Relaxed structures: amorphous SiO2/HfO2 with an oxide layer of 75% Nb and 25% P

Each slab has the added oxide between SiO2 below and HfO2 above. Learned potentials melted, quenched and relaxed it. DFT then relaxed only its middle, for up to 12 steps.

A slab (Hf24Nb6O116P2Si24), relaxed in r2SCAN:
172
Lattice="10.5 0 0 0 10.5 0 0 0 30" pbc="T T F"
O 6.755 5.609 5.384
O 3.919 6.022 5.374
O 9.316 6.219 5.391
O 10.026 8.776 5.39
O 8.464 3.611 5.558
O 1.366 6.71 5.556
O 8.96 0.891 5.773
Si 8.218 5.173 5.957
Si 10.4 7.28 5.958
O 2.693 2.35 6.071
O 5.055 3.831 6.125
Si 5.292 5.45 6.057
O 0.951 0.298 6.238
Si 9.948 10.167 6.24
Si 2.692 6.386 6.408
Si 8.991 2.382 6.477
Si 4.161 2.634 6.742
O 0.071 2.704 6.749
O 4.995 1.237 6.765
Si 1.38 1.749 6.836
O 3.12 7.67 7.302
O 5.401 6.365 7.424
O 5.299 9.043 7.376
O 2.547 5.173 7.501
O 8.339 5.241 7.576
O 10.437 7.407 7.589
O 9.418 9.768 7.739
O 8.08 2.36 7.831
Si 5.199 0.071 7.891
Si 4.609 7.704 7.959
O 3.86 3.095 8.264
O 1.715 1.569 8.399
O 6.625 0.3 8.599
Si 9.597 8.398 8.588
Si 3.162 4.442 8.829
O 3.906 0.121 8.869
O 8.208 7.57 8.858
Si 8.342 5.941 9.017
Si 7.537 1.54 9.102
Si 2.712 0.951 9.57
O 4.344 5.256 9.584
O 4.503 7.816 9.566
O 7.074 5.431 9.845
O 8.78 0.977 9.984
O 2.021 4.325 9.995
O 9.669 5.8 9.979
O 6.693 2.562 10.057
O 10.111 8.38 10.16
O 3.51 2.054 10.441
Si 4.329 6.561 10.564
O 1.928 0.09 10.732
Si 9.67 7.048 11.08
Si 6.949 5.849 11.411
O 2.922 6.435 11.353
Si 2.393 4.888 11.498
Si 8.967 0.974 11.591
O 5.538 6.593 11.627
Si 6.726 2.865 11.653
O 8.161 6.877 11.755
O 10.495 1.192 12.014
Si 3.791 2.417 11.972
O 3.606 4.006 12.129
O 8.081 2.184 12.225
O 6.874 4.404 12.155
O 8.193 10.134 12.173
Si 1.482 0.551 12.26
O 5.379 2.201 12.316
O 0.156 6.959 12.322
O 1.234 4.768 12.577
O 2.668 1.57 12.793
Si 0.672 5.976 13.534
O 1.25 10.02 13.489
Nb 7.494 10.177 13.945
O 5.423 9.604 14.177
O 1.8 6.724 14.449
O 6.745 1.376 14.54
O 10.199 5.111 14.509
O 10.087 7.998 14.523
O 9.146 0.225 14.639
O 7.676 8.499 14.664
O 5.505 4.642 14.79
O 5.405 7.158 14.757
Nb 0.145 9.521 15.033
P 5.109 8.668 15.326
Nb 6.571 3.021 15.385
P 5.188 5.87 15.656
O 3.664 8.602 15.747
O 8.235 3.578 15.851
O 3.75 5.862 16.138
Nb 9.946 4.489 16.316
Nb 2.224 7.173 16.314
O 8.823 6.282 16.52
O 6.029 8.932 16.542
O 1.282 8.958 16.546
Nb 8.097 7.92 16.552
O 0.408 2.993 16.651
O 5.755 2.543 16.847
O 0.896 5.874 16.776
O 6.169 6 16.795
O 9.31 9.268 16.755
O 2.39 7.259 18.223
O 1.923 0.757 18.429
O 9.81 4.462 18.418
O 7.48 7.903 18.375
O 7.183 0.696 18.588
O 9.941 0.742 18.59
O 4.7 0.626 18.655
O 7.17 4.117 18.65
O 1.876 4.178 18.692
O 4.684 4.204 18.709
Hf 0.64 9.604 18.669
Hf 0.795 2.423 18.784
O 4.947 7.664 18.751
O 10.244 7.697 18.759
Hf 5.97 5.808 18.933
Hf 5.987 9.498 18.933
Hf 5.993 2.407 18.98
Hf 0.824 5.919 18.982
O 2.191 9.3 19.989
Hf 3.29 0.638 20.061
Hf 8.572 0.705 20.103
Hf 8.584 4.205 20.105
Hf 3.454 7.649 20.115
Hf 8.719 7.736 20.138
Hf 3.305 4.149 20.158
O 7.498 6.05 20.246
O 2.201 2.365 20.331
O 7.468 2.428 20.436
O 10.006 2.561 20.441
O 2.233 5.998 20.437
O 7.448 9.406 20.368
O 9.998 9.517 20.513
O 4.709 2.41 20.582
O 4.751 5.912 20.605
O 9.995 5.893 20.592
O 4.705 9.44 20.587
O 3.59 0.693 22.24
O 8.841 0.698 22.238
O 3.594 4.194 22.241
O 8.844 4.199 22.239
O 3.596 7.699 22.243
O 8.848 7.692 22.241
O 0.865 0.693 22.434
O 6.115 0.695 22.437
O 0.869 4.194 22.436
O 6.119 4.195 22.434
O 0.874 7.693 22.434
O 6.121 7.692 22.436
Hf 5.001 2.445 22.724
Hf 10.251 2.444 22.721
Hf 5.005 5.943 22.725
Hf 10.253 5.945 22.724
Hf 5.002 9.443 22.725
Hf 10.254 9.442 22.721
Hf 2.337 0.692 23.823
Hf 7.586 0.694 23.822
Hf 2.337 4.191 23.824
Hf 7.588 4.194 23.824
Hf 2.34 7.692 23.826
Hf 7.59 7.693 23.824
O 3.628 2.443 24.193
O 8.878 2.446 24.19
O 3.631 5.941 24.194
O 8.882 5.944 24.196
O 1.189 9.442 24.25
O 3.631 9.445 24.198
O 8.88 9.446 24.189
O 1.187 2.441 24.25
O 6.438 2.446 24.251
O 1.19 5.944 24.254
O 6.441 5.943 24.253
O 6.44 9.442 24.251

A slab (Hf24Nb6O116P2Si24), relaxed in r2SCAN:
172
Lattice="10.5 0 0 0 10.5 0 0 0 30" pbc="T T F"
O 9.346 1.275 5.34
O 10.116 6.56 5.325
O 10.09 9.16 5.256
O 9.196 4.045 5.472
O 2.081 8.043 5.565
Si 0.441 7.893 5.837
O 7.469 5.895 6.006
Si 9.2 10.285 6.032
Si 9.087 5.543 6.117
O 7.614 9.796 6.128
O 4.703 9.292 6.156
O 5.853 1.203 6.322
Si 9.341 2.633 6.261
O 4.55 5.86 6.313
Si 3.198 8.731 6.638
Si 6.062 10.117 6.667
O 5.995 3.833 6.783
Si 6.083 5.442 6.779
O 8.076 2.392 7.241
O 0.166 2.857 7.163
O 2.293 9.936 7.232
Si 6.465 2.39 7.265
O 10.027 10.475 7.437
Si 3.392 6.002 7.514
O 0.282 7.858 7.479
O 1.754 5.787 7.58
O 9.614 5.577 7.694
O 3.493 7.612 7.79
Si 1.002 10.329 8.132
O 6.267 6.156 8.222
Si 0.398 6.431 8.289
O 6.15 9.936 8.284
O 3.85 4.76 8.484
O 1.461 1.271 8.713
Si 0.568 2.601 8.705
O 6.029 2.026 8.783
O 1.503 3.774 9.286
Si 6.398 0.562 9.411
O 9.715 2.506 9.543
O 0.893 9.496 9.514
Si 3.069 3.902 9.673
Si 6.663 6.295 9.777
O 3.668 2.428 9.932
O 0.123 6.538 9.9
O 8.069 7.112 9.906
O 7.917 0.538 9.957
O 6.813 4.8 10.413
O 5.507 7.213 10.486
O 5.317 0.41 10.576
Si 8.97 1.587 10.627
Si 9.39 7.151 10.847
Si 0.435 9.779 11.039
Si 4.515 1.716 11.118
O 3.128 4.616 11.108
O 10.13 0.675 11.325
O 9.878 8.602 11.33
O 8.168 2.661 11.52
Si 6.918 3.7 11.625
O 5.583 2.782 11.66
Si 5 7.588 11.987
O 1.737 9.684 11.994
O 4.374 9.062 12.232
O 3.554 1.087 12.262
O 8.872 6.522 12.286
O 3.802 6.637 12.427
Si 3.315 5.119 12.614
Si 3.163 10.059 12.669
O 6.278 7.245 12.939
O 7.038 4.513 12.989
Si 7.846 7.129 13.414
O 1.964 5.152 13.516
O 4.328 4.274 13.59
O 8.261 8.691 13.697
O 8.155 1.299 14.31
O 2.962 10.008 14.287
Hf 6.045 4.896 14.642
O 7.665 6.351 14.843
Nb 8.08 9.983 15.052
O 4.227 6.064 15.187
Nb 2.614 4.796 15.321
O 7.068 3.287 15.445
P 8.216 2.295 15.532
O 9.603 2.877 15.59
O 2.829 3.077 15.732
O 6.462 9.71 15.796
O 0.853 4.602 16.047
Nb 2.667 10.19 16.146
O 9.353 9.438 16.178
O 1.353 1.047 16.264
O 4.055 8.476 16.555
O 8 1.314 16.723
O 6.087 5.508 16.653
Nb 0.855 2.868 16.794
O 9.852 6.9 16.79
O 1.514 8.927 16.926
Nb 4.562 6.706 17.01
O 4.06 0.493 17.064
O 2.91 5.583 17.208
Hf 7.861 6.544 17.204
O 6.185 7.75 17.698
Nb 10.32 8.414 17.732
Hf 5.537 9.678 17.657
O 9.997 2.632 18.209
O 1.897 3.206 18.335
O 8.5 8.016 18.54
O 8.017 5.231 18.565
O 10.028 10.268 18.562
Hf 8.553 1.209 18.795
O 4.621 3.693 18.943
O 4.327 6.396 18.945
O 7.096 10.191 18.95
O 6.984 2.602 19.096
O 4.185 9.27 19.216
Hf 2.873 4.889 19.282
O 0.74 5.152 19.392
O 0.597 8.128 19.508
P 5.659 2.969 19.776
Hf 0.544 3.014 20.078
O 1.943 1.108 20.154
O 5.055 1.675 20.327
Hf 7.595 8.493 20.332
O 9.769 1.413 20.447
Hf 0.476 10.164 20.434
Hf 7.781 5.225 20.509
O 6.338 6.829 20.536
Hf 3.713 0.228 20.596
Hf 4.367 7.594 20.551
O 2.592 6.509 20.696
Hf 0.515 6.471 20.782
O 8.99 6.797 20.82
O 6.059 3.932 20.943
O 2.249 3.775 20.964
O 9.409 4.053 21.005
O 2.394 9.235 21.117
O 5.684 9.177 21.119
O 9.242 9.33 21.101
O 0.567 0.068 22.685
O 4.078 0.063 22.69
O 7.578 0.067 22.687
O 0.562 5.316 22.682
O 4.078 5.312 22.684
O 7.566 5.318 22.685
O 0.567 2.792 22.876
O 4.07 2.786 22.874
O 7.568 2.791 22.878
O 0.573 8.042 22.872
O 4.075 8.039 22.877
O 7.574 8.04 22.882
Hf 2.319 3.905 23.163
Hf 5.819 3.909 23.168
Hf 9.316 3.91 23.166
Hf 2.324 9.158 23.169
Hf 5.826 9.158 23.171
Hf 9.323 9.162 23.169
Hf 0.568 1.325 24.267
Hf 4.071 1.325 24.269
Hf 7.57 1.325 24.268
Hf 0.57 6.575 24.262
Hf 4.072 6.572 24.266
Hf 7.572 6.572 24.27
O 2.321 0.033 24.636
O 5.827 0.034 24.64
O 9.323 0.034 24.643
O 2.32 5.283 24.628
O 5.821 5.283 24.642
O 9.317 5.284 24.638
O 2.319 2.474 24.694
O 5.816 2.476 24.697
O 9.318 2.476 24.695
O 2.321 7.722 24.694
O 5.821 7.724 24.699
O 9.326 7.725 24.695

A slab (Hf24Nb6O116P2Si24), relaxed in r2SCAN:
172
Lattice="10.5 0 0 0 10.5 0 0 0 30" pbc="T T F"
O 8.869 8.301 5.321
O 10.175 5.834 5.442
O 0.759 0.532 5.578
O 0.396 3.266 5.624
O 6.502 7.397 5.568
O 6.655 10.052 5.571
O 6.299 2.237 5.707
O 8.28 4 5.722
O 0.887 8.255 5.883
Si 10.03 7.358 6.009
Si 7.415 8.677 5.965
Si 9.808 4.388 6.117
O 5.803 4.938 6.12
Si 6.811 3.659 6.314
Si 0.844 1.93 6.429
Si 6.358 0.833 6.552
Si 0.954 9.727 6.564
Si 6.037 6.415 6.763
O 2.39 1.992 6.992
O 2.43 9.941 7.232
O 4.859 0.7 7.268
O 4.779 7.23 7.405
O 7.738 0.859 7.451
O 10.222 1.77 7.628
O 9.678 7.114 7.572
O 7.6 8.695 7.607
O 10.159 9.803 7.586
Si 3.263 0.778 7.702
O 9.866 4.404 7.731
O 6.827 3.411 7.91
O 7.197 6.24 7.922
Si 9.21 0.554 8.098
Si 8.287 7.394 8.34
O 2.878 5.903 8.472
O 4.265 3.652 8.729
Si 3.914 7.117 8.748
O 1.639 3.747 8.963
Si 0.056 4.026 9.115
Si 5.813 3.36 9.172
O 3.132 0.924 9.305
Si 3.001 4.508 9.287
O 2.964 8.302 9.273
O 8.982 0.301 9.672
O 5.967 1.87 9.785
O 5.051 6.811 9.918
O 8.459 7.552 9.908
O 10.05 2.77 10.006
O 10.242 5.29 10.081
O 0.407 8.327 10.179
O 6.173 4.377 10.399
Si 1.968 8.42 10.559
Si 2.861 0.795 10.897
O 3.188 4.816 10.879
Si 9.585 7.909 11.029
O 5.012 8.995 11.144
Si 8.707 0.191 11.27
Si 5.869 1.309 11.297
P 5.353 7.58 11.265
O 2.269 9.838 11.264
O 1.714 1.855 11.382
Si 0.188 2.42 11.475
O 2.123 7.141 11.535
O 7.108 0.322 11.551
O 4.296 1.098 11.638
Si 9.781 5.102 11.633
O 8.299 4.502 11.834
O 9.12 9.231 11.829
Si 6.747 4.195 11.899
O 6.691 7.201 11.911
O 9.622 1.317 12.027
Si 3.023 5.922 12.067
O 9.785 6.667 12.088
O 0.205 3.883 12.242
O 6.328 2.603 12.28
O 4.446 6.759 12.335
O 6.118 4.762 13.28
O 2.61 5.245 13.429
Hf 6.216 7.005 13.981
O 5.491 0.916 14.329
Nb 5.633 2.876 14.343
O 6.227 9.008 14.311
O 4.059 3.533 14.842
O 7.813 6.646 14.94
O 4.722 6.398 15.178
P 6.182 10.275 15.207
Nb 3.179 5.406 15.325
O 7.586 0.314 15.541
O 1.884 6.755 15.542
O 6.739 2.939 15.707
O 9.57 2.463 15.864
O 5.373 10.013 16.445
Nb 8.246 1.878 16.787
O 2.816 4.571 16.936
O 9.669 5.513 16.948
Nb 7.857 6.55 16.878
O 6.616 5.223 17.026
Hf 0.591 6.913 17.024
O 9.565 8.176 17.166
O 6.814 7.965 17.392
O 9.264 0.873 18.1
O 8.111 3.326 18.227
O 6.769 1.03 18.289
O 1.311 8.298 18.472
Hf 6.053 9.61 18.478
O 4.59 3.221 18.619
O 1.111 5.76 18.605
O 4.175 8.384 18.553
O 1.278 0.276 18.676
O 1.129 3.302 18.706
O 4.468 5.616 18.739
Hf 9.957 9.551 18.726
O 4.253 0.329 18.772
Hf 9.847 4.406 18.919
Hf 6.296 4.483 18.931
O 8.134 5.979 18.935
Nb 2.932 4.23 18.955
Nb 2.805 9.591 19.209
O 8.008 9.315 19.254
Hf 8.012 1.446 19.938
Hf 0.966 1.735 20.127
Hf 4.771 1.749 20.142
O 9.67 2.791 20.186
Hf 4.491 7.008 20.163
O 9.896 8.075 20.248
O 6.067 8.228 20.218
O 2.88 2.794 20.308
O 6.496 2.912 20.274
Hf 1.054 6.947 20.26
Hf 7.908 7.434 20.308
O 9.872 0.299 20.577
O 2.751 5.488 20.563
O 10.047 5.466 20.639
O 6.239 5.69 20.616
O 2.744 8.164 20.594
O 2.729 0.291 20.709
O 6.261 0.354 20.651
O 1.047 1.477 22.277
O 4.551 1.472 22.276
O 8.055 1.476 22.28
O 1.051 6.728 22.289
O 4.553 6.723 22.286
O 8.058 6.725 22.285
O 1.054 4.2 22.485
O 4.55 4.196 22.474
O 8.056 4.199 22.48
O 1.055 9.447 22.477
O 4.556 9.445 22.471
O 8.059 9.448 22.474
Hf 2.805 0.062 22.756
Hf 6.307 0.063 22.76
Hf 9.806 0.067 22.763
Hf 2.804 5.314 22.772
Hf 6.303 5.314 22.766
Hf 9.805 5.317 22.773
Hf 1.052 2.725 23.867
Hf 4.551 2.725 23.862
Hf 8.053 2.728 23.867
Hf 1.056 7.981 23.872
Hf 4.556 7.979 23.866
Hf 8.058 7.979 23.867
O 2.801 1.432 24.228
O 6.302 1.432 24.233
O 9.803 1.434 24.237
O 2.805 6.686 24.243
O 6.308 6.683 24.237
O 9.805 6.687 24.247
O 2.805 3.873 24.299
O 6.3 3.874 24.29
O 9.802 3.876 24.299
O 2.808 9.128 24.29
O 6.306 9.126 24.288
O 9.806 9.13 24.294

A slab (Hf24Nb6O116P2Si24), relaxed in r2SCAN:
172
Lattice="10.5 0 0 0 10.5 0 0 0 30" pbc="T T F"
O 4.819 0.511 5.328
O 2.461 5.691 5.491
O 5.513 8.206 5.48
O 7.657 6.452 5.633
O 1.726 8.403 5.595
O 7.354 10.024 5.595
O 10.147 10.12 5.568
O 2.208 0.648 5.656
O 3.628 3.132 5.682
O 5.112 5.533 5.668
O 10.402 6.494 5.862
Si 5.764 9.775 5.923
Si 3.611 1.467 6.004
Si 3.704 4.766 6.094
Si 6.106 6.777 6.072
Si 1.471 6.856 6.129
Si 1.202 9.896 6.074
Si 8.765 9.824 6.412
Si 8.962 6.721 6.604
O 8.879 8.307 7.008
O 5.441 9.821 7.53
O 8.666 0.412 7.602
O 3.866 1.414 7.605
O 8.414 3.063 7.75
O 3.632 4.993 7.715
O 1.766 6.825 7.738
O 6.324 6.992 7.677
O 1.096 9.805 7.679
O 8.94 5.704 7.883
Si 5.03 0.634 8.421
Si 7.987 1.631 8.399
O 6.371 1.542 8.472
Si 3.048 6.274 8.559
Si 8.961 4.293 8.68
O 4.09 7.516 8.758
O 0.795 1.455 8.976
O 0.04 3.918 9.04
Si 5.584 6.986 9.11
Si 1.133 10.398 9.155
O 5.354 5.511 9.774
Si 0.773 2.772 9.905
O 2.56 10.113 9.856
O 4.906 0.386 9.967
O 8.461 1.563 9.964
O 8.074 4.523 9.998
O 2.458 5.707 9.974
O 0.148 9.689 10.221
O 6.23 7.874 10.293
O 2.295 3.04 10.352
Si 3.702 10.451 10.924
O 10.474 2.494 11.287
Si 5.045 5.122 11.332
O 1.471 7.602 11.253
Si 8.965 1.929 11.457
O 4.512 3.609 11.52
Si 2.302 6.235 11.515
Si 7.963 4.65 11.612
Si 0.625 8.931 11.587
Si 3.152 2.757 11.693
Si 5.898 8.688 11.651
O 4.365 9.203 11.684
O 7.136 9.7 11.782
O 3.453 1.191 11.9
O 3.906 6.14 11.962
O 6.497 5.2 12.051
O 8.105 3.118 12.162
O 9.119 5.633 12.151
O 9.626 8.566 12.184
O 9.039 0.684 12.478
O 1.611 9.746 12.587
O 1.436 5.536 12.719
Si 8.491 9.673 12.681
O 2.311 3.145 13.009
O 5.948 7.883 13.069
Nb 10.115 6.434 13.63
O 0.692 7.793 14.103
O 8.218 9.225 14.177
O 3.751 8.342 14.309
P 5.164 7.795 14.414
Nb 1.98 9.527 14.545
O 0.391 0.255 14.63
Nb 1.872 4.112 14.56
O 5.23 6.268 14.623
O 8.6 6.407 14.787
O 0.125 4.971 14.857
O 4.008 3.303 15.025
O 3.017 0.413 15.245
O 2.818 5.441 15.491
O 5.965 8.478 15.526
O 1.458 2.73 15.738
O 9.186 3.032 15.748
Nb 9.981 1.314 15.842
Nb 4.66 4.903 15.891
O 8.326 0.516 16.022
Hf 8.658 4.872 16.111
Hf 7.845 9.109 16.104
O 6.684 4.464 16.246
O 1.597 8.764 16.21
Hf 3.552 1.903 16.485
O 9.457 8.154 16.712
O 5.19 1.03 17.074
O 4.726 6.505 17.181
O 0.167 0.49 17.342
O 4.587 3.797 17.451
Nb 0.579 8.162 17.753
O 8.387 5.103 18.075
O 1.253 6.512 18.079
O 7.373 9.591 18.289
O 2.66 1.896 18.364
Hf 6.484 3.918 18.37
O 7.612 2.199 18.453
P 4.737 6.511 18.715
Hf 6.16 0.695 18.751
O 1.74 9.422 18.8
Hf 0.894 0.974 19.105
O 6.069 5.832 19.148
O 3.622 5.624 19.212
O 10.392 2.651 19.319
O 4.602 7.944 19.257
O 9.81 8.085 19.283
O 5.377 2.671 19.594
O 4.548 0.22 19.853
Hf 1.739 5.698 19.978
Hf 8.5 5.836 20.049
O 10.322 5.377 20.085
Hf 8.449 9.26 20.085
O 9.807 0.308 20.164
Hf 3.564 2.246 20.192
Hf 8.733 2.169 20.181
Hf 3.218 9.205 20.152
O 7.661 4.006 20.491
O 7.322 0.544 20.608
O 2.299 3.821 20.63
O 2.205 0.6 20.69
O 2.134 7.52 20.703
O 7.57 7.542 20.695
O 3.423 2.239 22.298
O 8.676 2.239 22.316
O 3.418 5.737 22.297
O 8.671 5.742 22.315
O 8.68 9.249 22.316
O 3.424 9.252 22.299
O 0.893 2.239 22.502
O 6.15 2.241 22.508
O 0.891 5.738 22.498
O 6.145 5.743 22.501
O 0.896 9.241 22.503
O 6.151 9.244 22.507
Hf 2.011 0.491 22.784
Hf 7.265 0.492 22.801
Hf 2.007 3.989 22.781
Hf 7.261 3.991 22.797
Hf 2.006 7.49 22.78
Hf 7.26 7.492 22.798
Hf 4.67 2.24 23.888
Hf 9.928 2.236 23.898
Hf 4.669 5.74 23.886
Hf 9.925 5.737 23.897
Hf 4.673 9.244 23.886
Hf 9.93 9.239 23.898
O 3.377 7.493 24.249
O 0.577 0.488 24.319
O 3.379 0.496 24.259
O 5.82 0.491 24.32
O 8.634 0.491 24.277
O 0.573 3.988 24.316
O 3.376 3.992 24.255
O 5.816 3.994 24.316
O 8.63 3.99 24.271
O 0.573 7.485 24.314
O 5.815 7.491 24.317
O 8.63 7.492 24.272

A slab (Hf24Nb6O116P2Si24), relaxed in r2SCAN:
172
Lattice="10.5 0 0 0 10.5 0 0 0 30" pbc="T T F"
O 3.666 2.724 5.346
O 3.032 5.545 5.27
O 1.016 7.548 5.304
O 10.329 9.98 5.495
O 8.821 7.913 5.571
O 4.324 0.111 5.731
O 6.169 8.656 5.695
O 1.853 0.997 5.878
O 6.963 6.157 5.935
O 3.54 8.05 5.932
O 9.912 2.078 5.991
Si 3.625 4.202 6.036
Si 2.386 6.914 5.952
Si 10.304 8.427 5.973
Si 3.38 1.358 6.198
Si 7.364 7.682 6.238
Si 0.332 0.782 6.313
Si 4.714 9.126 6.276
O 7.902 3.769 6.423
O 5.187 4.408 6.404
O 10.488 4.592 6.715
Si 6.7 4.818 6.781
Si 9.413 3.357 6.859
O 2.556 3.998 7.26
O 1.871 6.428 7.435
O 10.494 8.426 7.603
Si 1.29 4.928 7.671
O 3.558 1.579 7.805
O 7.48 7.823 7.838
O 0.295 0.471 7.917
O 4.841 9.188 7.877
O 9.469 2.91 8.419
O 6.757 5.049 8.392
Si 10.331 9.633 8.693
O 4.723 3.605 9.019
Si 4.301 2.07 9.117
O 8.803 9.711 9.136
O 5.503 0.984 9.239
O 0.823 4.561 9.198
Si 7.776 8.468 9.282
Si 5.179 9.893 9.307
Si 10.337 3.355 9.718
Si 5.999 4.377 9.674
O 6.452 9.132 9.844
O 0.787 9.32 9.925
O 0.72 2.099 10.276
O 3.304 1.974 10.354
O 6.88 3.26 10.433
O 8.288 7.521 10.507
O 4.088 9.729 10.499
O 5.507 5.461 10.743
O 9.349 3.71 10.944
Si 1.987 1.899 11.24
O 8.368 1.242 11.331
Si 8.041 2.892 11.494
Si 0.925 9.481 11.499
O 2.075 0.199 11.705
O 6.13 7.618 12.03
Si 7.719 7.833 12.029
Si 3.777 10.243 12.007
Si 5.216 6.285 12.113
O 3.629 6.6 12.144
O 1.466 8.13 12.101
O 10.142 10.206 12.137
O 7.805 9.478 12.249
P 8.702 0.202 12.441
O 2.04 2.678 12.591
O 4.323 1.02 12.741
O 7.644 3.094 13.007
Si 2.771 7.668 13.013
O 3.675 9.036 13.03
O 8.537 7.033 13.13
O 5.694 5.62 13.481
O 8.597 0.767 13.801
Hf 3.28 2.163 14.161
O 2.381 7.306 14.479
O 10.302 8.412 14.516
O 4.322 3.683 14.565
Si 9.34 7.145 14.586
Nb 7.975 2.49 14.895
O 10.252 5.794 14.864
O 9.697 3.215 15.035
Nb 5.586 4.873 15.24
O 1.692 2.674 15.268
O 7.357 4.326 15.345
O 6.299 1.863 15.509
O 8.287 7.206 15.826
O 3.64 1.101 15.893
Hf 1.408 8.46 15.857
O 1.205 10.494 15.872
Nb 0.359 4.396 16.016
O 8.742 1.155 16.348
O 2.146 4.995 16.27
O 4.612 5.951 16.366
Nb 1.795 1.443 16.831
O 3.014 8.542 17.049
Hf 5.11 1.745 17.204
O 5.466 3.78 17.172
O 0.297 7.71 17.239
O 0.496 2.754 17.396
O 10.03 5.072 17.616
P 8.226 1.535 17.731
O 3.235 2.848 17.729
O 8.006 3.09 17.681
Nb 3.476 4.768 17.654
Hf 8.975 7.224 17.689
O 6.871 0.887 18.01
O 8.238 9.018 18.476
O 4.481 0.339 18.581
O 1.776 0.397 18.552
O 7.643 5.991 18.655
O 2.155 5.368 18.841
Hf 3.206 9.196 18.822
O 9.227 1.365 18.882
Hf 6.585 4.176 18.97
O 4.859 5.402 19
Hf 10.029 3.413 19.111
O 5.558 2.563 19.675
O 4.713 8.331 19.749
O 9.646 7.472 19.928
O 8.352 3.906 20.023
O 1.859 8.264 19.968
O 0.842 2.521 20.253
Nb 8.385 9.112 20.278
Hf 5.182 0.803 20.404
Hf 1.249 0.68 20.496
Hf 1.507 6.421 20.453
Hf 8.465 5.941 20.588
Hf 5.078 6.63 20.594
O 7.213 7.708 20.782
O 3.235 0.152 20.932
O 10.387 5.144 20.886
O 6.882 10.33 20.913
O 6.539 5.178 21
O 10.083 10.093 20.968
O 3.285 5.761 21.105
O 1.493 1.138 22.67
O 5 1.14 22.665
O 8.503 1.134 22.674
O 1.489 6.385 22.67
O 4.999 6.385 22.666
O 8.495 6.384 22.67
O 5.002 9.115 22.85
O 1.493 3.86 22.859
O 4.996 3.863 22.859
O 8.494 3.856 22.859
O 1.498 9.113 22.862
O 8.503 9.11 22.861
Hf 3.25 10.232 23.148
Hf 6.754 10.232 23.148
Hf 3.244 4.981 23.152
Hf 6.747 4.981 23.153
Hf 10.243 4.979 23.152
Hf 10.25 10.233 23.159
Hf 4.998 2.397 24.248
Hf 4.997 7.65 24.243
Hf 1.496 2.396 24.251
Hf 8.496 2.396 24.255
Hf 1.494 7.647 24.251
Hf 8.496 7.645 24.252
O 3.252 1.108 24.616
O 6.748 1.109 24.618
O 10.251 1.107 24.631
O 3.245 6.36 24.616
O 6.748 6.359 24.622
O 10.245 6.356 24.622
O 3.245 3.549 24.679
O 6.745 3.55 24.683
O 10.244 3.548 24.68
O 3.251 8.799 24.673
O 6.745 8.8 24.674
O 10.247 8.797 24.687
